Relaxed structures from a DFT study of Ni on Si's site at the 30° Shockley partial in Si (Fd-3m)

They can include metastable forms and reference structures, such as a clean host or a free molecule. Learned potentials proposed many of the starting structures, and made any amorphous part.

The defect in the dipole's cell (NiSi575, charge +2), relaxed in r2SCAN:
576
Lattice="20.5541 -18.8822 0.9265 19.5229 18.8822 -0.7957 0 0 15.3992" pbc="T T T"
Si 11.99 9.036 -0.315
Si 27.573 9.812 -0.263
Si 25.388 6.665 -0.165
Si 25.364 9.016 -0.182
Si 14.228 9.818 -0.205
Si 14.251 12.189 -0.189
Si 16.55 3.536 -0.079
Si 23.235 3.529 -0.056
Si 16.497 5.894 -0.149
Si 23.175 5.883 -0.118
Si 18.724 6.67 -0.12
Si 18.704 9.029 -0.14
Si 20.928 9.808 -0.137
Si 20.937 12.166 -0.112
Si 23.157 12.95 -0.139
Si 16.493 12.96 -0.124
Si 16.55 15.321 -0.051
Si 23.193 15.308 -0.071
Si 21.024 2.743 -0.035
Si 18.793 16.109 -0.028
Si 12.377 -0.409 0.143
Si 18.919 -0.394 0.092
Si 25.733 -0.374 0.103
Si 14.55 0.392 0.074
Si 21.128 0.388 0.078
Si 27.991 0.44 0.073
Si 19.053 -2.749 0.188
Si 12.423 -2.777 0.267
Si 25.789 -2.726 0.279
Si 28.091 -6.646 0.413
Si 10.289 -6.036 0.433
Si 10.283 -3.727 0.434
Si 30.32 -5.818 0.518
Si 30.326 -3.42 0.463
Si 8.051 -6.735 0.553
Si 5.877 -2.773 0.664
Si 32.574 -2.655 0.779
Si 5.951 -0.391 0.84
Si 3.784 0.413 0.933
Si 39.528 -0.405 1.067
Si 32.732 -0.248 1.057
Si 37.329 0.405 1.116
Si 4.065 2.767 1.16
Si 6.333 3.534 1.239
Si 6.379 5.9 1.321
Si 33.107 3.568 1.403
Si 33.122 5.919 1.471
Si 8.627 6.654 1.521
Si 30.977 2.584 1.631
Si 28.712 6.689 1.61
Si 28.695 9.034 1.632
Si 10.874 9.848 1.583
Si 9.184 -0.622 1.712
Si 10.949 2.698 1.681
Si 13.134 5.885 1.683
Si 26.51 5.884 1.748
Si 15.352 9.038 1.733
Si 24.254 9.798 1.749
Si 13.173 3.521 1.766
Si 26.566 3.53 1.81
Si 19.842 5.884 1.814
Si 15.364 6.674 1.76
Si 22.061 6.664 1.806
Si 22.037 9.019 1.786
Si 17.585 9.814 1.78
Si 24.254 12.148 1.77
Si 17.602 12.176 1.804
Si 19.832 12.955 1.819
Si 17.68 2.748 1.869
Si 24.36 2.745 1.869
Si 19.9 3.528 1.877
Si 19.884 15.314 1.892
Si 22.109 16.108 1.873
Si 15.597 -0.397 2.047
Si 22.282 -0.397 1.992
Si 11.244 0.371 2.039
Si 17.805 0.393 2.012
Si 24.492 0.391 1.965
Si 17.966 -16.109 2.088
Si 20.192 -15.314 2.071
Si 20.182 -3.532 2.121
Si 15.727 -2.753 2.132
Si 22.403 -2.751 2.131
Si 20.247 -12.954 2.152
Si 15.816 -12.176 2.199
Si 22.477 -12.167 2.168
Si 15.819 -9.82 2.229
Si 22.499 -9.803 2.201
Si 18.037 -9.031 2.194
Si 24.734 -9.018 2.25
Si 18.016 -6.674 2.183
Si 24.733 -6.646 2.233
Si 13.571 -5.908 2.243
Si 20.236 -5.889 2.176
Si 13.527 -3.553 2.194
Si 26.955 -3.459 2.242
Si 29.104 -0.204 2.15
Si 11.39 -9.072 2.346
Si 26.972 -5.844 2.314
Si 9.169 -2.882 2.324
Si 29.201 -9.845 2.407
Si 11.376 -6.732 2.369
Si 29.21 -2.615 2.351
Si 31.443 -6.65 2.469
Si 6.944 -5.961 2.494
Si 6.962 -3.62 2.541
Ni 31.205 0.493 2.51
Si 33.683 -5.876 2.639
Si 33.717 -3.498 2.702
Si 7.254 0.369 2.69
Si 35.985 -2.76 2.796
Si 2.712 -0.404 2.849
Si 0.519 0.403 2.9
Si 36.157 -0.397 2.993
Si 33.952 0.448 3.056
Si 7.478 2.709 3.148
Si 34.195 2.792 3.302
Si 32.024 6.693 3.414
Si 9.748 3.438 3.537
Si 29.834 3.585 3.494
Si 9.753 5.83 3.48
Si 29.808 5.929 3.513
Si 11.99 9.037 3.534
Si 11.987 6.655 3.581
Si 14.224 9.829 3.641
Si 27.587 9.798 3.58
Si 14.317 2.74 3.732
Si 27.658 2.75 3.749
Si 16.492 5.889 3.701
Si 23.184 5.882 3.729
Si 18.719 6.668 3.73
Si 25.397 6.669 3.677
Si 18.703 9.027 3.707
Si 25.37 9.02 3.664
Si 20.928 9.808 3.712
Si 14.24 12.205 3.656
Si 20.943 12.168 3.735
Si 16.485 12.966 3.726
Si 23.166 12.951 3.708
Si 21.029 2.744 3.811
Si 16.544 3.529 3.773
Si 23.24 3.527 3.789
Si 16.534 15.328 3.799
Si 23.216 15.31 3.772
Si 18.775 16.112 3.822
Si 18.958 -0.393 3.929
Si 25.514 -0.401 3.94
Si 21.166 0.389 3.913
Si 27.689 0.387 3.918
Si 21.276 -16.112 3.992
Si 16.883 -15.309 4.033
Si 23.517 -15.318 4.015
Si 19.059 -2.749 4.035
Si 12.226 -0.427 4.048
Si 14.44 0.389 3.954
Si 16.919 -12.955 4.111
Si 23.579 -12.957 4.097
Si 19.138 -12.169 4.083
Si 19.149 -9.811 4.117
Si 21.373 -9.03 4.122
Si 21.354 -6.672 4.109
Si 16.903 -5.894 4.108
Si 23.581 -5.895 4.141
Si 16.849 -3.539 4.057
Si 23.53 -3.539 4.077
Si 12.415 -2.773 4.123
Si 25.751 -2.744 4.125
Si 25.82 -12.182 4.162
Si 12.506 -9.851 4.24
Si 25.847 -9.814 4.187
Si 14.711 -9.039 4.162
Si 14.692 -6.686 4.156
Si 28.085 -9.034 4.305
Si 28.094 -6.654 4.263
Si 10.246 -5.918 4.289
Si 10.225 -3.556 4.296
Si 30.347 -3.457 4.317
Si 8.049 -6.734 4.402
Si 30.33 -5.842 4.366
Si 5.919 -2.792 4.505
Si 32.617 -2.725 4.643
Si 6.131 -0.429 4.627
Si 3.922 0.394 4.734
Si 30.774 0.574 4.818
Si 39.45 -0.4 4.922
Si 32.875 -0.383 4.986
Si 37.236 0.403 4.973
Si 4.085 2.758 4.998
Si 6.347 3.524 5.072
Si 6.387 5.893 5.161
Si 33.11 3.601 5.25
Si 33.129 5.938 5.325
Si 30.91 2.828 5.406
Si 8.632 6.651 5.366
Si 10.875 9.844 5.435
Si 10.923 2.684 5.547
Si 13.126 5.874 5.536
Si 28.715 6.673 5.482
Si 28.698 9.022 5.489
Si 13.159 3.506 5.62
Si 26.503 5.896 5.603
Si 15.359 6.668 5.608
Si 15.35 9.035 5.577
Si 22.037 9.018 5.634
Si 17.585 9.81 5.626
Si 24.254 9.794 5.597
Si 24.25 12.145 5.623
Si 17.604 12.173 5.646
Si 17.684 2.749 5.715
Si 24.348 2.745 5.726
Si 19.902 3.528 5.724
Si 26.547 3.547 5.661
Si 19.844 5.885 5.661
Si 22.063 6.663 5.651
Si 19.835 12.955 5.663
Si 19.89 15.315 5.73
Si 22.118 16.109 5.71
Si 28.898 -0.391 5.816
Si 17.831 0.395 5.834
Si 17.945 -16.117 5.947
Si 20.175 -15.32 5.926
Si 15.632 -0.398 5.853
Si 22.245 -0.399 5.874
Si 24.442 0.392 5.863
Si 20.234 -12.961 6.003
Si 15.818 -12.162 6.047
Si 22.464 -12.175 6.02
Si 18.038 -9.027 6.046
Si 18.015 -6.672 6.037
Si 20.233 -5.891 6.028
Si 13.533 -3.557 6.041
Si 20.178 -3.534 5.973
Si 15.732 -2.753 5.974
Si 22.396 -2.753 5.984
Si 11.093 0.352 5.989
Si 15.822 -9.811 6.08
Si 22.487 -9.814 6.051
Si 24.72 -9.037 6.101
Si 24.711 -6.674 6.081
Si 13.576 -5.912 6.084
Si 26.907 -3.526 6.084
Si 11.39 -9.077 6.168
Si 11.379 -6.738 6.168
Si 26.943 -5.889 6.16
Si 29.138 -2.716 6.168
Si 29.201 -9.848 6.255
Si 31.444 -6.656 6.327
Si 6.938 -5.964 6.347
Si 9.145 -2.873 6.301
Si 6.945 -3.625 6.419
Si 33.685 -5.889 6.509
Si 33.728 -3.518 6.589
Si 2.763 -0.402 6.636
Si 7.093 0.398 6.641
Si 35.987 -2.759 6.662
Si 0.561 0.402 6.693
Si 36.121 -0.394 6.901
Si 9.143 -0.62 6.955
Si 33.907 0.433 7.001
Si 7.45 2.727 7.018
Si 34.152 2.786 7.161
Si 9.745 5.834 7.333
Si 32.026 6.715 7.271
Si 9.733 3.446 7.393
Si 29.843 3.546 7.397
Si 29.827 5.901 7.395
Si 11.984 6.653 7.432
Si 11.991 9.032 7.385
Si 27.577 9.804 7.422
Si 16.498 5.895 7.549
Si 25.388 6.669 7.531
Si 25.365 9.018 7.515
Si 14.23 9.815 7.492
Si 14.255 12.183 7.507
Si 14.331 2.741 7.579
Si 27.653 2.764 7.586
Si 16.552 3.536 7.621
Si 23.231 3.53 7.643
Si 23.175 5.884 7.581
Si 18.725 6.67 7.579
Si 18.704 9.029 7.557
Si 20.929 9.807 7.562
Si 20.937 12.166 7.585
Si 23.158 12.949 7.559
Si 16.497 12.956 7.572
Si 16.559 15.316 7.644
Si 23.193 15.307 7.624
Si 27.802 0.418 7.725
Si 21.021 2.744 7.664
Si 18.799 16.109 7.668
Si 21.287 -16.115 7.831
Si 12.38 -0.409 7.844
Si 18.916 -0.394 7.793
Si 25.605 -0.399 7.777
Si 14.554 0.393 7.775
Si 21.122 0.388 7.781
Si 16.855 -15.316 7.888
Si 23.527 -15.323 7.853
Si 23.582 -12.962 7.94
Si 19.13 -12.174 7.935
Si 16.842 -3.534 7.909
Si 23.53 -3.536 7.928
Si 19.052 -2.749 7.887
Si 16.908 -12.959 7.962
Si 25.825 -12.192 8.007
Si 19.147 -9.814 7.967
Si 25.846 -9.822 8.035
Si 14.708 -9.034 8.015
Si 21.371 -9.032 7.973
Si 14.683 -6.683 8.009
Si 21.355 -6.673 7.96
Si 16.895 -5.89 7.96
Si 23.581 -5.895 7.991
Si 12.424 -2.777 7.966
Si 25.755 -2.75 7.973
Si 12.493 -9.822 8.094
Si 28.086 -6.661 8.113
Si 10.29 -6.038 8.13
Si 10.284 -3.728 8.132
Si 28.084 -9.041 8.155
Si 8.053 -6.741 8.245
Si 30.321 -5.84 8.215
Si 30.323 -3.452 8.164
Si 5.878 -2.775 8.361
Si 32.594 -2.715 8.514
Si 5.951 -0.392 8.533
Si 3.784 0.412 8.621
Si 39.541 -0.405 8.743
Si 37.347 0.402 8.788
Si 32.805 -0.374 8.946
Si 4.066 2.766 8.856
Si 6.333 3.533 8.937
Si 6.378 5.898 9.02
Si 33.112 3.611 9.127
Si 33.134 5.948 9.177
Si 8.627 6.651 9.221
Si 28.701 6.717 9.315
Si 28.69 9.053 9.333
Si 10.875 9.843 9.284
Si 9.182 -0.623 9.412
Si 10.95 2.698 9.381
Si 30.908 2.867 9.359
Si 13.134 5.885 9.384
Si 15.354 9.038 9.433
Si 24.256 9.799 9.449
Si 13.174 3.521 9.466
Si 26.549 3.545 9.514
Si 19.844 5.885 9.515
Si 26.505 5.897 9.45
Si 15.365 6.673 9.459
Si 22.064 6.664 9.507
Si 22.039 9.019 9.486
Si 17.587 9.812 9.478
Si 24.254 12.149 9.469
Si 17.605 12.173 9.501
Si 19.834 12.954 9.517
Si 17.682 2.749 9.57
Si 24.35 2.746 9.572
Si 19.902 3.528 9.58
Si 19.889 15.313 9.589
Si 22.113 16.108 9.571
Si 15.602 -0.395 9.75
Si 22.269 -0.398 9.705
Si 28.823 -0.381 9.703
Si 11.243 0.371 9.739
Si 17.81 0.395 9.718
Si 24.471 0.392 9.684
Si 17.964 -16.114 9.785
Si 20.188 -15.318 9.767
Si 20.242 -12.959 9.849
Si 20.18 -3.532 9.823
Si 15.729 -2.751 9.833
Si 22.398 -2.752 9.834
Si 15.822 -12.156 9.901
Si 22.471 -12.177 9.867
Si 15.824 -9.807 9.93
Si 22.489 -9.815 9.901
Si 18.04 -9.025 9.894
Si 24.721 -9.038 9.949
Si 18.018 -6.67 9.884
Si 24.71 -6.676 9.931
Si 13.573 -5.904 9.943
Si 20.235 -5.888 9.877
Si 13.528 -3.55 9.894
Si 26.901 -3.527 9.937
Si 11.389 -9.065 10.047
Si 26.941 -5.89 10.012
Si 9.169 -2.884 10.023
Si 29.125 -2.708 10.023
Si 30.891 0.608 9.968
Si 29.201 -9.849 10.107
Si 11.376 -6.727 10.069
Si 31.448 -6.658 10.17
Si 6.947 -5.968 10.192
Si 6.962 -3.625 10.239
Si 33.697 -5.904 10.35
Si 33.746 -3.541 10.417
Si 7.249 0.368 10.389
Si 36.012 -2.773 10.499
Si 2.72 -0.404 10.54
Si 0.53 0.404 10.586
Si 36.293 -0.419 10.707
Si 34.13 0.389 10.778
Si 7.477 2.708 10.848
Si 34.207 2.765 10.995
Si 32.032 6.718 11.122
Si 9.747 3.437 11.237
Si 9.752 5.829 11.18
Si 29.794 6.019 11.248
Si 11.99 9.037 11.237
Si 29.802 3.712 11.252
Si 11.986 6.655 11.282
Si 14.228 9.82 11.348
Si 27.588 9.799 11.291
Si 14.318 2.74 11.433
Si 27.662 2.77 11.438
Si 16.493 5.89 11.401
Si 23.186 5.883 11.433
Si 18.72 6.669 11.43
Si 25.398 6.674 11.383
Si 18.704 9.029 11.408
Si 25.37 9.024 11.367
Si 20.929 9.809 11.412
Si 14.249 12.191 11.367
Si 20.943 12.169 11.435
Si 16.492 12.955 11.428
Si 23.167 12.951 11.409
Si 21.033 2.745 11.517
Si 16.544 3.53 11.473
Si 23.244 3.527 11.497
Si 16.55 15.315 11.502
Si 23.216 15.311 11.473
Si 18.788 16.108 11.524
Si 18.967 -0.39 11.639
Si 21.177 0.392 11.633
Si 27.716 0.406 11.609
Si 21.281 -16.112 11.687
Si 16.887 -15.31 11.731
Si 23.521 -15.318 11.712
Si 19.063 -2.746 11.739
Si 12.225 -0.426 11.748
Si 25.541 -0.393 11.652
Si 14.44 0.389 11.654
Si 16.923 -12.954 11.808
Si 23.58 -12.957 11.796
Si 19.141 -12.168 11.782
Si 19.15 -9.81 11.816
Si 21.374 -9.029 11.822
Si 21.355 -6.671 11.81
Si 16.907 -5.889 11.81
Si 23.581 -5.893 11.841
Si 16.853 -3.534 11.759
Si 23.531 -3.536 11.78
Si 12.415 -2.773 11.823
Si 25.752 -2.742 11.827
Si 25.821 -12.183 11.862
Si 12.512 -9.833 11.944
Si 25.847 -9.814 11.888
Si 14.717 -9.027 11.864
Si 14.696 -6.677 11.857
Si 28.086 -9.035 12.005
Si 28.094 -6.655 11.961
Si 10.246 -5.916 11.99
Si 10.224 -3.554 11.996
Si 30.346 -3.447 12.002
Si 8.049 -6.734 12.107
Si 30.332 -5.834 12.058
Si 5.92 -2.794 12.205
Si 32.635 -2.733 12.333
Si 6.127 -0.43 12.328
Si 3.916 0.395 12.437
Si 30.956 0.604 12.424
Si 39.509 -0.407 12.63
Si 33.016 -0.405 12.674
Si 37.324 0.403 12.68
Si 4.085 2.759 12.698
Si 6.347 3.525 12.773
Si 33.144 3.613 12.941
Si 6.387 5.894 12.862
Si 33.148 5.949 13.019
Si 30.948 2.854 13.076
Si 8.632 6.654 13.067
Si 10.874 9.854 13.136
Si 10.922 2.684 13.246
Si 13.125 5.874 13.236
Si 28.715 6.69 13.225
Si 28.697 9.035 13.214
Si 13.158 3.506 13.32
Si 26.507 5.896 13.307
Si 15.359 6.666 13.31
Si 15.352 9.031 13.282
Si 22.037 9.019 13.335
Si 17.586 9.809 13.329
Si 24.254 9.796 13.3
Si 24.249 12.146 13.325
Si 17.685 2.75 13.416
Si 24.362 2.745 13.433
Si 19.903 3.53 13.426
Si 26.561 3.546 13.365
Si 19.844 5.886 13.362
Si 22.063 6.664 13.353
Si 17.606 12.171 13.352
Si 19.837 12.954 13.366
Si 19.892 15.314 13.436
Si 22.12 16.11 13.414
Si 29.026 -0.339 13.463
Si 17.829 0.396 13.536
Si 17.968 -16.112 13.639
Si 20.19 -15.313 13.623
Si 15.631 -0.397 13.553
Si 22.288 -0.393 13.59
Si 24.501 0.395 13.592
Si 20.243 -12.954 13.702
Si 15.832 -12.151 13.745
Si 22.472 -12.168 13.72
Si 18.045 -9.021 13.746
Si 18.021 -6.666 13.738
Si 20.24 -5.884 13.73
Si 13.533 -3.555 13.742
Si 20.186 -3.528 13.677
Si 15.732 -2.752 13.674
Si 22.407 -2.747 13.69
Si 11.09 0.352 13.688
Si 15.829 -9.802 13.78
Si 22.493 -9.806 13.751
Si 24.726 -9.026 13.801
Si 24.722 -6.662 13.78
Si 13.577 -5.909 13.786
Si 26.928 -3.502 13.781
Si 11.39 -9.071 13.873
Si 11.379 -6.733 13.871
Si 26.955 -5.87 13.857
Si 29.162 -2.679 13.854
Si 29.202 -9.844 13.957
Si 31.442 -6.642 14.027
Si 9.144 -2.872 14.002
Si 6.937 -5.962 14.051
Si 6.944 -3.623 14.121
Si 33.687 -5.885 14.212
Si 33.728 -3.512 14.283
Si 7.089 0.398 14.342
Si 35.996 -2.764 14.355
Si 2.768 -0.402 14.35
Si 0.569 0.403 14.417
Si 36.208 -0.406 14.588
Si 34.025 0.432 14.647
Si 9.14 -0.619 14.655
Si 7.448 2.727 14.718
Si 34.193 2.791 14.843
Si 9.745 5.835 15.033
Si 32.036 6.709 14.966
Si 9.732 3.446 15.093
Si 29.911 3.471 15.121
Si 29.856 5.856 15.109
Si 11.983 6.655 15.132
Si 14.33 2.74 15.278
Si 27.69 2.763 15.28
Si 21.291 -16.112 15.534
Si 16.884 -15.306 15.58
Si 23.53 -15.32 15.555
Si 23.586 -12.958 15.641
Si 19.141 -12.165 15.635
Si 16.842 -3.534 15.609
Si 23.555 -3.519 15.63
Si 16.921 -12.951 15.658
Si 25.827 -12.186 15.708
Si 19.155 -9.807 15.667
Si 25.85 -9.814 15.735
Si 14.71 -9.036 15.715
Si 21.379 -9.022 15.673
Si 14.684 -6.684 15.71
Si 21.368 -6.662 15.661
Si 16.896 -5.89 15.66
Si 23.597 -5.878 15.691
Si 12.496 -9.825 15.793
Si 28.086 -9.03 15.856
